Relaxed structures: Fm-3m TiC(100) on Im-3m V(100)

5 cells of TiC(100) on 5 of V(100), with [03-1] along [02-1]; the film is strained by −2.6% and −2.6% in the plane and +1.4% along its normal. The learned potential PET-MAD placed the film on the substrate, for up to three pairs of terminations. DFT then relaxed up to 6 Å on each side of the interface, with the rest of the substrate held and the rest of the film rigid, and the same atoms of each slab alone.

The interface (30 C, 30 Ti and 40 V atoms), relaxed in r2SCAN+rVV10:
100
Lattice="2.9789 5.9578 0 -5.9578 2.9789 0 0 0 38.4" pbc="T T F"
V -1.492 1.482 7.54
V -4.471 4.461 7.54
V -1.492 4.461 7.54
V 1.487 4.461 7.54
V -1.492 7.44 7.54
V -2.98 2.973 8.876
V -0.001 2.973 8.876
V -2.98 5.952 8.876
V -0.001 5.952 8.876
V -2.98 8.931 8.876
V -1.49 1.487 10.374
V -4.469 4.466 10.374
V -1.49 4.466 10.374
V 1.489 4.466 10.374
V -1.49 7.445 10.374
V -2.979 2.977 11.9
V 0 2.977 11.9
V -2.979 5.956 11.9
V 0 5.956 11.9
V 2.979 5.956 11.9
V -1.481 1.495 13.334
V -1.494 4.465 13.334
V -4.466 4.469 13.389
V 1.507 4.463 13.366
V -1.503 7.455 13.366
V -2.986 2.982 14.826
V 0.016 2.984 14.826
V 0.004 5.961 14.809
V -5.922 2.998 14.91
V -3.007 5.946 14.91
V -1.445 1.481 16.271
V -1.524 4.486 16.271
V 1.515 4.461 16.322
V -1.505 7.463 16.322
V -4.463 4.473 16.433
V 0.005 5.963 17.587
V -2.757 2.725 17.728
V -0.212 3.243 17.728
V -3.086 6.045 17.937
V -2.862 8.86 17.938
C 1.222 4.662 18.655
C -1.212 7.264 18.655
C -1.485 2.984 19.54
Ti -1.759 0.925 19.847
Ti -1.21 5.044 19.847
C 0.265 0.597 19.924
C -3.234 5.371 19.924
Ti 0.665 2.646 19.995
Ti -3.633 3.322 19.995
Ti -2.974 7.452 20.127
C -1.159 5.072 22.032
C 1.169 6.854 22.032
Ti 0.283 0.6 22.136
C 0.595 2.701 22.078
Ti -1.485 2.984 22.135
C -3.564 3.268 22.078
Ti -3.252 5.369 22.136
C -2.974 7.452 22.159
Ti 0.887 4.778 22.255
Ti -0.877 7.148 22.255
C 0.301 0.608 24.304
Ti -1.771 0.911 24.337
Ti 0.6 2.673 24.32
C -1.485 2.984 24.284
Ti -3.569 3.296 24.32
C 0.894 4.772 24.297
Ti -1.198 5.058 24.337
C -3.27 5.36 24.304
C -0.885 7.155 24.297
Ti -2.974 7.452 24.334
C -1.781 0.899 26.502
C 0.602 2.686 26.502
Ti -1.485 2.985 26.489
C -3.569 3.282 26.502
Ti -5.656 3.58 26.489
Ti 0.898 4.772 26.489
C -1.185 5.069 26.502
Ti -3.273 5.368 26.489
Ti -0.89 7.155 26.489
C -2.973 7.452 26.502
Ti -1.782 0.9 28.659
Ti 0.601 2.687 28.659
C -1.485 2.983 28.68
Ti -3.569 3.283 28.659
C -5.656 3.579 28.68
C 0.898 4.771 28.68
Ti -1.186 5.07 28.659
C -3.272 5.367 28.68
C -0.889 7.154 28.68
Ti -2.973 7.453 28.659
Ti -1.484 2.983 30.778
Ti -5.654 3.579 30.778
Ti 0.899 4.771 30.778
Ti -3.271 5.367 30.778
Ti -0.888 7.154 30.778
C -1.782 0.899 30.89
C 0.601 2.686 30.89
C -3.569 3.282 30.89
C -1.186 5.069 30.89
C -2.973 7.453 30.89

The strained slab of Fm-3m TiC(100) alone (30 C and 30 Ti atoms), relaxed in r2SCAN+rVV10:
60
Lattice="2.9789 5.9578 0 -5.9578 2.9789 0 0 0 24" pbc="T T F"
C -1.485 2.982 6.493
C -5.655 3.578 6.493
C 0.898 4.77 6.493
C -3.272 5.365 6.493
C -0.889 7.153 6.493
Ti -1.783 0.897 6.605
Ti 0.6 2.684 6.605
Ti -3.57 3.28 6.605
Ti -1.187 5.067 6.605
Ti -2.974 7.45 6.605
C -1.783 0.897 8.709
C 0.6 2.684 8.709
Ti -1.485 2.982 8.747
C -3.57 3.28 8.709
Ti -5.655 3.578 8.747
Ti 0.898 4.77 8.747
C -1.187 5.067 8.709
Ti -3.272 5.365 8.747
Ti -0.889 7.153 8.747
C -2.974 7.45 8.709
Ti -1.783 0.897 10.915
Ti 0.6 2.684 10.915
C -1.485 2.982 10.896
Ti -3.57 3.28 10.915
C -5.655 3.578 10.896
C 0.898 4.769 10.896
Ti -1.187 5.067 10.915
C -3.272 5.365 10.896
C -0.889 7.152 10.896
Ti -2.974 7.45 10.915
C -1.781 0.896 13.1
C 0.602 2.684 13.1
Ti -1.486 2.983 13.087
C -3.569 3.279 13.1
Ti -5.656 3.578 13.087
Ti 0.898 4.77 13.087
C -1.186 5.067 13.1
Ti -3.273 5.366 13.087
Ti -0.89 7.153 13.087
C -2.973 7.45 13.1
Ti -1.782 0.898 15.256
Ti 0.601 2.685 15.256
C -1.485 2.981 15.278
Ti -3.569 3.281 15.256
C -5.656 3.577 15.278
C 0.898 4.769 15.278
Ti -1.186 5.068 15.256
C -3.273 5.364 15.278
C -0.889 7.152 15.278
Ti -2.973 7.451 15.256
Ti -1.484 2.981 17.376
Ti -5.655 3.577 17.376
Ti 0.899 4.769 17.376
Ti -3.272 5.364 17.376
Ti -0.888 7.152 17.376
C -1.782 0.897 17.488
C 0.601 2.684 17.488
C -3.569 3.28 17.488
C -1.186 5.067 17.488
C -2.974 7.45 17.488
